Relaxed structures: R3m NiS(10-11) on P-31m Ta2N(11-2-1)

4 cells of NiS(10-11) on 2 of Ta2N(11-2-1), with [1-210] along [1-100]; the film is strained by −3.5% and −4.5% in the plane and +4.2% along its normal. The learned potential PET-MAD placed the film on the substrate, for up to three pairs of terminations. DFT then relaxed up to 6 Å on each side of the interface, with the rest of the substrate held and the rest of the film rigid, and the same atoms of each slab alone.

The interface (30 N, 48 Ni, 48 S and 60 Ta atoms), relaxed in r2SCAN+rVV10:
186
Lattice="5.7912 7.076 0 -8.6459 7.076 0 0 0 38.4" pbc="T T F"
N -8.105 6.639 7.588
N -0.886 6.639 7.588
Ta -0.874 0.719 8.4
N -1.111 2.861 8.379
N -4.446 7.608 8.379
N 2.772 7.608 8.379
Ta -2.301 7.795 8.4
N -2.539 9.937 8.379
Ta 0.98 3.062 8.524
Ta -4.233 5.516 8.529
Ta 2.986 5.516 8.529
Ta -0.448 10.138 8.524
Ta -1.321 5.008 8.674
Ta -6.593 7.394 8.677
Ta 0.626 7.394 8.677
Ta -2.748 12.085 8.674
Ta -3.207 2.632 8.821
Ta -4.634 9.708 8.821
N -4.729 3.873 9.726
N 2.489 3.873 9.726
Ta -6.257 5.123 10.624
Ta 0.961 5.123 10.624
Ta -0.989 2.77 10.688
Ta -4.336 7.503 10.691
Ta 2.882 7.503 10.691
Ta -2.417 9.846 10.688
N -1.17 4.912 10.839
N -6.47 7.255 10.84
N 0.749 7.255 10.84
N -2.597 11.988 10.839
Ta -3.284 4.662 11.042
Ta -8.615 7.052 11.033
Ta -1.396 7.052 11.033
Ta -6.651 9.376 11.043
Ta 0.567 9.376 11.043
Ta -4.711 11.738 11.042
N -1.426 1.172 12.035
N -2.853 8.248 12.035
Ta -2.898 2.372 13.005
Ta -0.968 4.73 13.005
Ta -6.256 7.089 13.005
Ta 0.963 7.089 13.005
Ta -4.325 9.448 13.005
Ta -2.395 11.806 13.005
N -3.101 4.514 13.206
N -6.449 9.225 13.241
N 0.753 9.224 13.202
N -4.527 11.574 13.239
Ta -5.232 4.284 13.342
Ta 1.988 4.282 13.349
Ta 0.064 1.925 13.368
Ta 3.914 6.635 13.372
Ta -3.293 6.651 13.383
Ta -1.379 8.993 13.38
N -6.719 5.5 14.307
N 0.495 5.506 14.326
Ta -2.882 4.343 15.346
Ta 0.959 9.048 15.342
Ta -2.409 13.782 15.289
Ta -0.972 6.709 15.372
Ta -6.233 9.062 15.407
Ta -4.317 11.402 15.406
N 0.251 1.749 15.531
N 4.122 6.482 15.529
Ta 0.039 3.91 15.642
Ta -5.237 6.297 15.607
N -3.089 6.495 15.565
N -1.185 8.817 15.564
Ta -1.42 10.968 15.616
Ta -1.893 1.55 15.671
Ta 1.966 6.248 15.655
Ta -3.33 8.635 15.777
N -3.372 2.765 16.718
N -4.8 9.843 16.857
Ta 0.896 11.081 17.581
Ta 0.408 1.578 17.672
N 0.197 3.771 17.726
N -5.09 6.119 17.674
Ta -2.975 6.28 17.688
Ta 4.247 6.355 17.652
Ta -0.936 8.76 17.72
N -1.193 10.825 17.67
Ta 2.291 4.024 17.761
N 2.071 6.155 17.789
Ta -7.174 5.896 17.87
Ta -1.833 3.546 17.977
Ta 0.01 5.889 18.036
Ta 1.966 8.197 17.963
Ta -5.271 8.133 18.148
Ta -3.21 10.636 18.154
S -1.643 1.379 19.232
S -1.456 7.15 19.491
S 1.759 2.379 19.604
S 3.844 4.798 19.608
Ni -3.147 8.416 19.588
S -3.627 4.246 19.718
Ni 0.832 9.597 19.691
Ni -2.96 13.969 19.846
Ni 0.582 4.243 20.045
S -1.933 12.026 19.997
Ni -1.712 5.029 20.283
S -4.911 6.989 20.37
Ni -5.586 4.918 20.491
Ni -4.837 9.875 20.578
Ni -1.264 10.203 21.116
Ni 3.464 6.295 21.218
Ni -0.155 6.713 21.151
Ni -1.198 1.428 21.342
S 1.532 5.524 21.459
Ni -6.202 8.183 21.53
S -0.821 3.506 21.645
S 0.329 8.76 21.567
S -3.077 9.285 21.71
S -8.07 7.406 21.898
S -1.735 6.194 22.631
S -5.886 9.894 22.703
S -0.666 11.669 22.665
S 3.246 7.761 22.783
Ni 1.024 4.079 23.033
Ni -3.264 7.608 23.123
Ni 1.732 9.203 23.155
Ni -2.385 12.878 23.278
Ni -1.295 4.381 23.825
Ni -0.545 0.894 23.877
Ni -4.059 9.788 23.898
Ni -0.533 9.755 23.882
Ni -4.784 4.493 24.023
Ni 0.142 6.267 23.953
Ni -5.641 8.009 24.007
Ni 3.752 6.114 24.075
S 0.05 2.877 24.626
S -3.049 3.403 24.568
S -4.263 6.445 24.632
S -3.505 11.695 24.649
S 1.915 5.253 24.72
S 0.653 8.2 24.833
S -2.33 8.83 24.755
S -7.431 7.14 24.899
S -0.961 5.684 25.791
S 4.096 7.453 25.791
S -5.284 9.222 25.791
S -0.227 10.991 25.791
Ni 1.707 3.497 26.129
Ni -2.616 7.035 26.129
Ni 2.441 8.804 26.129
Ni -1.882 12.342 26.129
Ni 0.217 0.359 27.03
Ni -0.57 3.808 27.024
Ni -4.106 3.897 27.03
Ni 4.487 5.577 27.024
Ni 0.951 5.666 27.03
Ni -4.893 7.346 27.024
Ni 0.164 9.116 27.024
Ni -3.372 9.204 27.03
S 0.84 2.304 27.768
S -2.353 2.814 27.769
S 2.704 4.583 27.769
S -3.483 5.842 27.768
S -6.676 6.352 27.769
S 1.574 7.611 27.768
S -1.619 8.121 27.769
S -2.749 11.149 27.768
S -0.253 5.098 28.907
S 4.804 6.867 28.907
S -4.576 8.636 28.907
S 0.482 10.405 28.907
Ni -1.893 6.442 29.337
Ni 3.164 8.211 29.337
Ni -6.216 9.98 29.337
Ni -1.159 11.749 29.337
Ni 0.032 3.121 29.805
Ni -3.314 3.443 29.803
Ni 1.743 5.212 29.803
Ni -4.291 6.659 29.805
Ni -7.637 6.981 29.803
Ni 0.766 8.428 29.805
Ni -2.58 8.75 29.803
Ni -3.557 11.966 29.805
S 1.26 1.748 30.846
S -1.725 2.514 30.846
S 3.332 4.283 30.846
S -3.063 5.286 30.846
S -6.048 6.052 30.846
S 1.994 7.055 30.846
S -0.991 7.821 30.846
S -2.329 10.593 30.846

The strained slab of R3m NiS(10-11) alone (48 Ni and 48 S atoms), relaxed in r2SCAN+rVV10:
96
Lattice="5.7912 7.076 0 -8.6459 7.076 0 0 0 25.6" pbc="T T F"
S 3.881 4.852 7.049
S -1.698 6.988 7.044
S -3.829 4.481 7.063
S 4.434 7.679 7.222
S 1.814 2.591 7.303
S -1.356 11.597 7.361
Ni -2.981 12.951 7.645
Ni -2.159 5.234 8.141
Ni 0.33 3.614 8.424
Ni -5.063 10.27 8.356
Ni 3.17 6.365 8.451
Ni -2.768 8.093 8.526
Ni -5.347 4.967 8.596
Ni -3.51 3.169 8.669
Ni -0.334 6.927 8.754
Ni -6.311 8.327 8.942
S 0.623 8.922 8.945
S 1.28 5.479 9.017
S -4.615 6.991 9.039
Ni -1.184 10.113 8.991
Ni -0.844 1.52 9.15
S -7.987 7.073 9.231
S -1.525 3.542 9.447
S -3.253 9.913 9.477
S 3.297 7.675 10.349
S -1.631 6.332 10.418
S -5.97 9.832 10.45
S -0.713 11.679 10.46
Ni 1.059 4.154 10.783
Ni -3.373 7.548 10.828
Ni 1.742 9.195 10.793
Ni -2.399 12.924 10.965
Ni -0.597 0.942 11.6
Ni -1.325 4.436 11.558
Ni -4.094 9.806 11.61
Ni -0.564 9.769 11.618
Ni 0.165 6.302 11.682
Ni -5.682 8.004 11.686
Ni -4.799 4.487 11.754
Ni 3.747 6.134 11.785
S 0.035 2.898 12.281
S -3.071 3.396 12.306
S 1.92 5.288 12.45
S -4.343 6.454 12.445
S -2.343 8.771 12.352
S -3.514 11.726 12.376
S 0.689 8.225 12.472
S -7.478 7.179 12.562
S -0.985 5.699 13.501
S 4.072 7.468 13.501
S -5.308 9.237 13.501
S -0.251 11.006 13.501
Ni 1.683 3.512 13.84
Ni -2.64 7.05 13.84
Ni 2.417 8.819 13.84
Ni -1.906 12.357 13.84
Ni 0.193 0.374 14.74
Ni -0.594 3.823 14.734
Ni -4.13 3.912 14.74
Ni 4.463 5.592 14.734
Ni 0.927 5.681 14.74
Ni -4.917 7.361 14.734
Ni 0.14 9.13 14.734
Ni -3.396 9.219 14.74
S 0.815 2.319 15.479
S -2.377 2.829 15.479
S 2.68 4.598 15.479
S -3.507 5.857 15.479
S -6.7 6.367 15.479
S 1.55 7.626 15.479
S -1.643 8.136 15.479
S -2.773 11.164 15.479
S -0.277 5.112 16.618
S 4.78 6.881 16.618
S -4.6 8.65 16.618
S 0.457 10.419 16.618
Ni -1.917 6.457 17.047
Ni 3.14 8.226 17.047
Ni -6.24 9.995 17.047
Ni -1.183 11.764 17.047
Ni 0.008 3.136 17.516
Ni -3.339 3.458 17.513
Ni 1.718 5.227 17.513
Ni -4.315 6.674 17.516
Ni -7.662 6.996 17.513
Ni 0.742 8.443 17.516
Ni -2.604 8.765 17.513
Ni -3.581 11.981 17.516
S 1.236 1.762 18.557
S -1.749 2.529 18.556
S 3.308 4.298 18.556
S -3.087 5.3 18.557
S -6.072 6.067 18.556
S 1.97 7.069 18.557
S -1.015 7.836 18.556
S -2.353 10.607 18.557

The interface (30 N, 48 Ni, 48 S and 60 Ta atoms), relaxed in r2SCAN+rVV10:
186
Lattice="5.7912 7.076 0 -8.6459 7.076 0 0 0 35.84" pbc="T T F"
N -1.072 2.866 6.577
Ta 1.016 3.058 6.625
Ta -4.219 5.482 6.628
Ta 2.999 5.482 6.628
N -4.441 7.57 6.582
N 2.778 7.57 6.582
N -2.499 9.942 6.577
Ta -0.412 10.134 6.625
Ta -0.888 0.732 6.725
Ta -2.315 7.808 6.725
Ta -1.367 5.004 6.923
Ta -6.594 7.435 6.924
Ta 0.624 7.435 6.924
Ta -2.794 12.08 6.923
Ta -3.192 2.621 7
Ta -4.619 9.697 7
N -4.725 3.872 7.887
N 2.494 3.872 7.887
Ta -6.231 5.1 8.838
Ta 0.988 5.1 8.838
Ta -0.971 2.764 8.87
Ta -4.327 7.484 8.876
Ta 2.892 7.484 8.876
Ta -2.398 9.84 8.87
N -1.156 4.911 9.009
N -6.465 7.241 9.01
N 0.753 7.241 9.01
N -2.584 11.987 9.009
Ta -3.293 4.654 9.234
Ta -8.604 7.043 9.239
Ta -1.385 7.043 9.239
Ta -6.643 9.387 9.233
Ta 0.576 9.387 9.233
Ta -4.721 11.73 9.234
N -1.425 1.171 10.218
N -2.853 8.247 10.218
Ta -2.898 2.372 11.187
Ta -0.968 4.73 11.187
Ta -6.256 7.089 11.187
Ta 0.963 7.089 11.187
Ta -4.325 9.448 11.187
Ta -2.395 11.806 11.187
N -3.106 4.511 11.372
N -6.464 9.229 11.372
N 0.755 9.229 11.372
N -4.534 11.587 11.372
Ta 0.043 1.934 11.558
Ta -5.245 4.293 11.558
Ta 1.974 4.292 11.558
Ta -3.314 6.651 11.558
Ta 3.904 6.651 11.558
Ta -1.384 9.01 11.558
N -6.722 5.51 12.499
N 0.493 5.508 12.509
Ta -2.912 4.356 13.51
Ta -0.973 6.708 13.536
Ta 0.975 9.045 13.549
Ta -6.24 9.063 13.532
Ta -4.318 11.418 13.52
Ta -2.409 13.783 13.517
N 0.261 1.76 13.701
N -3.092 6.503 13.736
N 4.123 6.487 13.732
N -1.165 8.835 13.729
Ta 0.054 3.905 13.841
Ta -5.242 6.314 13.821
Ta -1.35 10.997 13.829
Ta -1.883 1.551 13.915
Ta 1.978 6.249 13.858
Ta -3.308 8.639 13.937
N -3.359 2.78 14.941
N -4.802 9.826 14.948
Ta 2.309 4.015 15.728
Ta -4.895 4.066 15.705
N -5.025 6.16 15.845
Ta 0.451 1.617 15.86
Ta -2.902 6.344 15.912
Ta 4.302 6.265 15.902
Ta -1.005 8.747 15.89
N 0.265 3.762 15.984
N 2.148 6.133 15.998
N -1.244 10.913 15.986
Ta -1.825 3.652 16.112
Ta -3.269 10.689 16.12
Ta -7.181 5.941 16.209
Ta 1.984 8.17 16.184
Ta 0.009 5.891 16.266
Ta -5.26 8.21 16.286
N 5.777 7.068 16.997
N -1.474 7.193 17.113
S 0.618 9.604 17.645
S 3.582 4.584 17.807
S -1.685 2.097 17.936
Ni -4.166 4.481 18.329
S -5.851 5.934 18.285
Ni -3.933 9.888 18.348
Ni 0.059 7.402 18.378
Ni 0.278 1.067 18.5
Ni -2.665 7.737 18.475
S 0.108 5.222 18.663
Ni -1.752 4.167 18.798
Ni -5.989 7.85 19.358
S -2.912 5.794 19.511
Ni -0.807 9.477 19.489
Ni 2.676 9.482 19.617
S -2.371 10.956 19.555
Ni -1.721 12.986 19.597
Ni 3.316 6.025 19.724
S 1.807 7.504 19.675
S 1.238 2.285 19.949
Ni 1.6 4.351 19.881
S -4.035 8.465 20.004
S 5.168 6.928 20.204
S 0.974 10.512 20.336
S -1.708 3.07 21.141
S -1.068 8.12 21.125
S 3.225 4.542 21.235
S -6.133 6.482 21.238
Ni -3.676 10.3 21.32
Ni 0.647 6.83 21.472
Ni -0.155 1.57 21.571
Ni -4.455 5.154 21.583
Ni -2.931 8.162 22.31
Ni 2.163 9.989 22.327
Ni 2.956 6.396 22.433
Ni -1.363 9.936 22.436
Ni -2.205 13.483 22.365
Ni 1.43 4.602 22.488
Ni -2.115 4.743 22.485
Ni -6.469 8.247 22.48
S -0.323 5.703 23.043
S -2.759 11.49 22.98
S -3.464 6.257 23.139
S 1.628 7.992 23.087
S -4.648 9.213 23.086
S 0.832 2.68 23.187
S 4.715 7.416 23.187
S 0.412 10.921 23.231
S -2.445 3.416 24.251
S 2.612 5.185 24.251
S -6.768 6.954 24.251
S -1.711 8.723 24.251
Ni -0.794 2.062 24.589
Ni -5.117 5.6 24.589
Ni -0.06 7.369 24.589
Ni -4.383 10.907 24.589
Ni 0.695 5.198 25.484
Ni -2.841 5.287 25.49
Ni 2.216 7.056 25.49
Ni -3.627 8.736 25.484
Ni -7.164 8.825 25.49
Ni 1.43 10.505 25.484
Ni -2.107 10.595 25.49
Ni -2.893 14.043 25.484
S 0.073 3.254 26.229
S -1.058 6.282 26.229
S -4.249 6.792 26.229
S 3.999 8.051 26.229
S 0.807 8.561 26.229
S -5.38 9.82 26.229
S -0.323 11.589 26.229
S -3.515 12.099 26.229
S -3.161 3.995 27.367
S 1.896 5.764 27.367
S -7.484 7.533 27.367
S -2.427 9.302 27.367
Ni -1.518 2.653 27.797
Ni 3.539 4.422 27.797
Ni -5.841 6.191 27.797
Ni -0.784 7.96 27.797
Ni 0.88 2.436 28.263
Ni -0.097 5.652 28.266
Ni -3.443 5.973 28.263
Ni 4.96 7.421 28.266
Ni 1.614 7.742 28.263
Ni -4.42 9.19 28.266
Ni 0.637 10.959 28.266
Ni -2.709 11.28 28.263
S -0.345 3.81 29.306
S -1.686 6.584 29.306
S -4.668 7.348 29.306
S 3.371 8.354 29.306
S 0.389 9.117 29.306
S -6.009 10.123 29.306
S -0.952 11.892 29.306
S -3.933 12.655 29.306
